Relaxed crystal structures

USiO5 (P4/n), relaxed in r2SCAN:
{"group": "P4/n", "origin": 2, "cell": {"a": 6.816, "c": 4.164}, "sites": [["U", "2c", 0.25, 0.25, 0.2747], ["Si", "2b", 0.25, 0.75, 0.5], ["O", "2c", 0.25, 0.25, 0.7672], ["O", "8g", 0.2767, 0.5534, 0.2821]]}

Tl2UO4 (Pbam), relaxed in r2SCAN:
{"group": "Pbam", "cell": {"a": 7.149, "b": 10.344, "c": 3.53}, "sites": [["U", "2a", 0, 0, 0], ["Tl", "4h", 0.0475, 0.3242, 0.5], ["O", "4h", 0.1527, 0.0695, 0.5], ["O", "4g", 0.3625, 0.3397, 0]]}

Tl4U3O11 (C2/m), no spin, relaxed in r2SCAN:
{"group": "C2/m", "cell": {"a": 15.858, "b": 4.371, "c": 9.509, "beta": 97.96}, "sites": [["U", "2a", 0, 0, 0], ["U", "4i", 0.1815, 0, 0.3824], ["Tl", "4i", 0.6822, 0, 0.0615], ["Tl", "4i", 0.5677, 0, 0.6801], ["O", "2b", 0, 0.5, 0], ["O", "4i", 0.0847, 0, 0.2034], ["O", "4i", 0.2906, 0, 0.5671], ["O", "4i", 0.0995, 0, 0.9075], ["O", "4i", 0.262, 0, 0.2546], ["O", "4i", 0.102, 0, 0.5077]]}

Tl4U3O11 (C2/m), relaxed in r2SCAN:
{"group": "C2/m", "cell": {"a": 15.857, "b": 4.371, "c": 9.509, "beta": 97.96}, "sites": [["U", "2a", 0, 0, 0], ["U", "4i", 0.1815, 0, 0.3824], ["Tl", "4i", 0.6823, 0, 0.0615], ["Tl", "4i", 0.5677, 0, 0.6801], ["O", "2b", 0, 0.5, 0], ["O", "4i", 0.0847, 0, 0.2035], ["O", "4i", 0.2906, 0, 0.5671], ["O", "4i", 0.0995, 0, 0.9076], ["O", "4i", 0.262, 0, 0.2546], ["O", "4i", 0.102, 0, 0.5077]]}
